Relaxed structures from a DFT study of these cases:
- B on Mo's site in Mo (Im-3m)
- interstitial B in Mo (Im-3m)

They can include metastable forms and reference structures, such as a clean host or a free molecule. Learned potentials proposed many of the starting structures, and made any amorphous part.

A periodic cell (1 B and 216 Mo atoms), relaxed in r2SCAN:
217
Lattice="-9.4532 9.4532 9.4532 9.4532 -9.4532 9.4532 9.4532 9.4532 -9.4532" pbc="T T T"
Mo 7.875 7.875 -7.871
Mo 6.302 6.302 -6.303
Mo 9.415 9.415 -6.242
Mo 11.029 4.724 -4.724
Mo 7.867 7.867 -4.713
Mo 11.029 7.868 -4.701
Mo 4.724 11.029 -4.724
Mo 7.868 11.029 -4.701
Mo 6.302 6.302 -3.15
Mo 9.451 6.294 -3.144
Mo 12.606 6.294 -3.144
Mo 9.446 9.446 -3.127
Mo 6.294 9.451 -3.144
Mo 6.294 12.606 -3.144
Mo 7.872 1.576 -1.575
Mo 11.029 1.576 -1.575
Mo 14.185 1.576 -1.575
Mo 4.73 4.73 -1.582
Mo 7.876 4.722 -1.574
Mo 11.029 4.721 -1.573
Mo 14.181 4.722 -1.574
Mo 1.576 7.872 -1.575
Mo 4.722 7.876 -1.574
Mo 7.871 7.871 -1.57
Mo 11.029 7.871 -1.567
Mo 1.576 11.029 -1.575
Mo 4.721 11.029 -1.573
Mo 7.871 11.029 -1.567
Mo 1.576 14.185 -1.575
Mo 4.722 14.181 -1.574
Mo 0.018 0.018 0
Mo 3.133 0.018 0
Mo 6.287 0.004 0
Mo 9.449 0.002 0
Mo 12.608 0.002 0
Mo 15.771 0.004 0
B 1.576 1.576 0
Mo 0.018 3.133 0
Mo 3.133 3.133 0
Mo 6.287 3.147 0
Mo 9.449 3.149 0
Mo 12.608 3.149 0
Mo 0.004 6.287 0
Mo 3.147 6.287 0
Mo 6.298 6.298 0
Mo 9.451 6.296 0
Mo 12.606 6.296 0
Mo 0.002 9.449 0
Mo 3.149 9.449 0
Mo 9.449 9.449 0
Mo 6.296 9.451 0
Mo 0.002 12.608 0
Mo 3.149 12.608 0
Mo 6.296 12.606 0
Mo 0.004 15.771 0
Mo 1.576 -1.574 1.6
Mo 4.73 -1.579 1.582
Mo 7.876 -1.571 1.574
Mo 11.029 -1.57 1.573
Mo 14.181 -1.571 1.574
Mo -1.574 1.576 1.6
Mo 4.725 1.576 1.6
Mo 7.872 1.576 1.575
Mo 11.029 1.576 1.575
Mo 14.185 1.576 1.575
Mo -1.579 4.73 1.582
Mo 1.576 4.725 1.6
Mo 4.73 4.73 1.582
Mo 7.876 4.722 1.574
Mo 11.029 4.721 1.573
Mo 14.181 4.722 1.574
Mo -1.571 7.876 1.574
Mo 1.576 7.872 1.575
Mo 4.722 7.876 1.574
Mo 7.871 7.871 1.57
Mo 11.029 7.871 1.567
Mo -1.57 11.029 1.573
Mo 1.576 11.029 1.575
Mo 4.721 11.029 1.573
Mo 7.871 11.029 1.567
Mo -1.571 14.181 1.574
Mo 1.576 14.185 1.575
Mo 4.722 14.181 1.574
Mo 1.576 1.576 1.988
Mo 6.302 -3.151 3.15
Mo 9.451 -3.143 3.144
Mo 12.606 -3.143 3.144
Mo -3.151 6.302 3.15
Mo 6.302 6.302 3.15
Mo 9.451 6.294 3.144
Mo 12.606 6.294 3.144
Mo 9.446 9.446 3.127
Mo -3.143 9.451 3.144
Mo 6.294 9.451 3.144
Mo -3.143 12.606 3.144
Mo 6.294 12.606 3.144
Mo 3.189 -0.038 3.211
Mo 6.311 0 3.155
Mo 9.455 0.003 3.15
Mo 12.603 0.003 3.15
Mo 15.746 0 3.155
Mo 9.455 3.148 3.15
Mo 12.603 3.148 3.15
Mo -0.038 3.189 3.211
Mo 3.189 3.189 3.211
Mo 6.311 3.151 3.155
Mo 15.746 3.151 3.155
Mo 0 6.311 3.155
Mo 3.151 6.311 3.155
Mo 0.003 9.455 3.15
Mo 3.148 9.455 3.15
Mo 0.003 12.603 3.15
Mo 3.148 12.603 3.15
Mo 0 15.746 3.155
Mo 3.151 15.746 3.155
Mo 4.738 -1.586 4.74
Mo 7.88 -1.573 4.727
Mo 11.029 -1.573 4.724
Mo 14.177 -1.573 4.727
Mo 7.88 1.576 4.729
Mo 11.029 1.576 4.727
Mo -1.586 4.738 4.74
Mo 4.738 4.738 4.74
Mo 7.88 4.724 4.727
Mo 11.029 4.724 4.724
Mo 14.177 4.724 4.727
Mo -1.573 7.88 4.727
Mo 1.576 7.88 4.729
Mo 4.724 7.881 4.727
Mo 7.867 7.867 4.713
Mo 11.029 7.868 4.701
Mo -1.573 11.029 4.724
Mo 1.576 11.029 4.727
Mo 4.724 11.029 4.724
Mo 7.868 11.029 4.701
Mo -1.573 14.177 4.727
Mo 4.724 14.177 4.727
Mo 1.576 1.576 4.834
Mo 4.737 1.576 4.752
Mo 1.576 4.737 4.752
Mo 9.415 9.415 6.242
Mo 6.302 -3.151 6.303
Mo 9.453 -3.142 6.298
Mo 12.604 -3.142 6.298
Mo 3.158 -0.007 6.326
Mo 6.31 -0.002 6.309
Mo 9.456 0.002 6.303
Mo 12.601 0.002 6.303
Mo 9.456 3.149 6.303
Mo 12.601 3.149 6.303
Mo -0.007 3.158 6.326
Mo 3.158 3.158 6.326
Mo 6.31 3.153 6.309
Mo -3.151 6.302 6.303
Mo -0.002 6.31 6.309
Mo 3.153 6.31 6.309
Mo 6.302 6.302 6.303
Mo 9.453 6.293 6.298
Mo 12.604 6.293 6.298
Mo -3.142 9.453 6.298
Mo 0.002 9.456 6.303
Mo 3.149 9.456 6.303
Mo 6.293 9.453 6.298
Mo -3.142 12.604 6.298
Mo 0.002 12.601 6.303
Mo 3.149 12.601 6.303
Mo 6.293 12.604 6.298
Mo 7.875 -4.723 7.871
Mo 11.029 -4.728 7.854
Mo 4.733 -1.582 7.884
Mo 7.882 -1.577 7.879
Mo 1.576 1.576 7.901
Mo 4.733 1.576 7.886
Mo 7.883 1.576 7.88
Mo -1.582 4.733 7.884
Mo 1.576 4.733 7.886
Mo 4.733 4.733 7.884
Mo 7.882 4.728 7.879
Mo -4.723 7.875 7.871
Mo -1.577 7.882 7.879
Mo 1.576 7.883 7.88
Mo 4.728 7.882 7.879
Mo 7.875 7.875 7.871
Mo -4.728 11.029 7.854
Mo 6.317 -6.307 9.453
Mo 6.306 -3.155 9.453
Mo 3.155 -0.004 9.453
Mo 6.308 -0.002 9.453
Mo -0.004 3.155 9.453
Mo 3.155 3.155 9.453
Mo 6.308 3.153 9.453
Mo -6.307 6.317 9.453
Mo -3.155 6.306 9.453
Mo -0.002 6.308 9.453
Mo 3.153 6.308 9.453
Mo 6.306 6.306 9.453
Mo 4.733 -1.582 11.023
Mo 1.576 1.576 11.005
Mo 4.733 1.576 11.02
Mo -1.582 4.733 11.023
Mo 1.576 4.733 11.02
Mo 4.733 4.733 11.023
Mo 3.158 -0.007 12.58
Mo -0.007 3.158 12.58
Mo 3.158 3.158 12.58
Mo 1.576 1.576 14.073
Mo 4.738 -1.586 14.166
Mo 4.737 1.576 14.155
Mo -1.586 4.738 14.166
Mo 1.576 4.737 14.155
Mo 4.738 4.738 14.166
Mo 3.189 -0.038 15.695
Mo -0.038 3.189 15.695
Mo 3.189 3.189 15.695
Mo 1.576 1.576 16.918
Mo 1.576 -1.574 17.307
Mo -1.574 1.576 17.307

A periodic cell (1 B and 215 Mo atoms), relaxed in r2SCAN:
216
Lattice="-9.4532 9.4532 9.4532 9.4532 -9.4532 9.4532 9.4532 9.4532 -9.4532" pbc="T T T"
Mo 9.453 9.445 -6.354
Mo 6.311 6.311 -6.311
Mo 6.307 9.453 -6.307
Mo 4.726 4.727 -4.726
Mo 7.88 4.732 -4.733
Mo 11.027 4.732 -4.733
Mo 4.732 7.879 -4.732
Mo 7.88 7.881 -4.731
Mo 4.731 11.027 -4.731
Mo 9.453 3.151 -3.151
Mo 6.303 6.302 -3.158
Mo 9.453 6.303 -3.154
Mo 3.151 9.454 -3.151
Mo 6.304 9.452 -3.154
Mo 3.151 12.611 -3.151
Mo 6.298 3.149 -3.149
Mo 12.608 3.149 -3.149
Mo 3.149 3.15 -3.149
Mo 3.15 6.299 -3.15
Mo 1.559 1.568 -1.559
Mo 4.719 1.576 -1.574
Mo 7.874 1.575 -1.575
Mo 11.032 1.575 -1.575
Mo 14.188 1.576 -1.574
Mo 1.576 4.723 -1.576
Mo 4.725 4.724 -1.575
Mo 7.877 4.727 -1.577
Mo 11.029 4.727 -1.577
Mo 1.575 7.875 -1.575
Mo 4.727 7.878 -1.577
Mo 7.879 7.879 -1.578
Mo 1.575 11.03 -1.575
Mo 4.727 11.03 -1.577
Mo 1.574 14.181 -1.574
Mo 1.563 17.342 -1.563
Mo 6.281 0 0
Mo 9.453 0 0
Mo 12.625 0 0
B 0 0.481 0
Mo 0 3.109 0
Mo 3.149 3.149 0
Mo 6.3 3.15 0
Mo 9.453 3.151 0
Mo 12.607 3.15 0
Mo 0 6.284 0
Mo 3.15 6.298 0
Mo 6.303 6.303 0
Mo 9.453 6.303 0
Mo 0 9.452 0
Mo 3.151 9.452 0
Mo 6.303 9.454 0
Mo 0 12.618 0
Mo 3.15 12.604 0
Mo 0 15.79 0
Mo 3.145 15.757 0
Mo 4.722 -1.572 1.573
Mo 7.875 -1.574 1.574
Mo 11.031 -1.574 1.574
Mo 14.185 -1.572 1.573
Mo -1.559 1.568 1.559
Mo 1.559 1.568 1.559
Mo 4.719 1.576 1.574
Mo 7.874 1.575 1.575
Mo 11.032 1.575 1.575
Mo 14.188 1.576 1.574
Mo -1.576 4.723 1.576
Mo 1.576 4.723 1.576
Mo 4.725 4.724 1.575
Mo 7.877 4.727 1.577
Mo 11.029 4.727 1.577
Mo -1.575 7.875 1.575
Mo 1.575 7.875 1.575
Mo 4.727 7.878 1.577
Mo 7.879 7.879 1.578
Mo -1.575 11.03 1.575
Mo 1.575 11.03 1.575
Mo 4.727 11.03 1.577
Mo -1.574 14.181 1.574
Mo 1.574 14.181 1.574
Mo -1.563 17.342 1.563
Mo 1.563 17.342 1.563
Mo 3.142 -3.142 3.142
Mo 3.146 0 3.146
Mo 6.299 -0.001 3.15
Mo 12.607 -0.001 3.15
Mo 0 3.149 3.149
Mo 6.298 3.149 3.149
Mo 12.608 3.149 3.149
Mo -3.149 3.15 3.149
Mo 3.149 3.15 3.149
Mo -3.15 6.299 3.15
Mo 0 6.298 3.15
Mo 3.15 6.299 3.15
Mo 0 15.757 3.145
Mo 6.295 -3.151 3.15
Mo 9.453 -3.15 3.15
Mo 12.611 -3.151 3.15
Mo 9.453 0.001 3.15
Mo 9.453 3.151 3.151
Mo 6.303 6.302 3.158
Mo 9.453 6.303 3.154
Mo -3.151 9.454 3.151
Mo 0 9.452 3.151
Mo 3.151 9.454 3.151
Mo 6.304 9.452 3.154
Mo -3.151 12.611 3.151
Mo 0 12.604 3.15
Mo 3.151 12.611 3.151
Mo 4.727 -4.727 4.727
Mo 7.878 -4.729 4.729
Mo 11.028 -4.729 4.729
Mo 1.573 -1.572 4.722
Mo 4.721 -1.574 4.721
Mo 7.876 -1.576 4.726
Mo 11.03 -1.576 4.726
Mo -1.574 1.576 4.719
Mo 1.574 1.576 4.719
Mo 4.722 1.574 4.722
Mo 7.876 1.577 4.726
Mo 11.03 1.577 4.726
Mo -4.726 4.727 4.726
Mo -1.575 4.724 4.725
Mo 1.575 4.724 4.725
Mo 4.726 4.727 4.726
Mo 7.88 4.732 4.733
Mo 11.027 4.732 4.733
Mo -4.732 7.879 4.732
Mo -1.577 7.878 4.727
Mo 1.577 7.878 4.727
Mo 4.732 7.879 4.732
Mo 7.88 7.881 4.731
Mo -4.731 11.027 4.731
Mo -1.577 11.03 4.727
Mo 1.577 11.03 4.727
Mo 4.731 11.027 4.731
Mo 6.304 -6.303 6.304
Mo 9.453 -6.304 6.304
Mo 3.15 -3.151 6.295
Mo 6.303 -3.154 6.303
Mo 9.453 -3.155 6.303
Mo 0 0 6.281
Mo 3.15 -0.001 6.299
Mo 6.302 0.001 6.302
Mo 9.453 -0.001 6.302
Mo -3.149 3.149 6.298
Mo 3.149 3.149 6.298
Mo 0 3.15 6.3
Mo 6.302 3.158 6.302
Mo 9.453 3.151 6.303
Mo -6.311 6.311 6.311
Mo -3.158 6.302 6.303
Mo 0 6.303 6.303
Mo 3.158 6.302 6.303
Mo 6.311 6.311 6.311
Mo 9.453 6.303 6.308
Mo -6.307 9.453 6.307
Mo -3.154 9.452 6.304
Mo 0 9.454 6.303
Mo 3.154 9.452 6.304
Mo 6.307 9.453 6.307
Mo 9.453 9.445 6.354
Mo 7.894 -7.885 7.894
Mo 4.729 -4.729 7.878
Mo 7.877 -4.731 7.877
Mo 1.574 -1.574 7.875
Mo 4.726 -1.576 7.876
Mo 7.878 -1.578 7.878
Mo -1.575 1.575 7.874
Mo 1.575 1.575 7.874
Mo 4.726 1.577 7.876
Mo 7.878 1.577 7.878
Mo -4.733 4.732 7.88
Mo -1.577 4.727 7.877
Mo 1.577 4.727 7.877
Mo 4.733 4.732 7.88
Mo 7.88 4.728 7.88
Mo -4.731 7.881 7.88
Mo -1.578 7.879 7.879
Mo 1.578 7.879 7.879
Mo 4.731 7.881 7.88
Mo 7.89 7.888 7.89
Mo 6.304 -6.304 9.453
Mo 3.15 -3.15 9.453
Mo 6.303 -3.155 9.453
Mo 0 0 9.453
Mo 3.15 0.001 9.453
Mo 6.302 -0.001 9.453
Mo -3.151 3.151 9.453
Mo 0 3.151 9.453
Mo 3.151 3.151 9.453
Mo 6.303 3.151 9.453
Mo -3.154 6.303 9.453
Mo 0 6.303 9.453
Mo 3.154 6.303 9.453
Mo 6.308 6.303 9.453
Mo -6.354 9.445 9.453
Mo 6.354 9.445 9.453
Mo 4.729 -4.729 11.028
Mo 1.574 -1.574 11.031
Mo 4.726 -1.576 11.03
Mo -1.575 1.575 11.032
Mo 1.575 1.575 11.032
Mo 4.726 1.577 11.03
Mo -4.733 4.732 11.027
Mo -1.577 4.727 11.029
Mo 1.577 4.727 11.029
Mo 4.733 4.732 11.027
Mo 3.15 -3.151 12.611
Mo 0 0 12.625
Mo 3.15 -0.001 12.607
Mo -3.149 3.149 12.608
Mo 3.149 3.149 12.608
Mo 0 3.15 12.607
Mo 1.573 -1.572 14.185
Mo -1.574 1.576 14.188
Mo 1.574 1.576 14.188
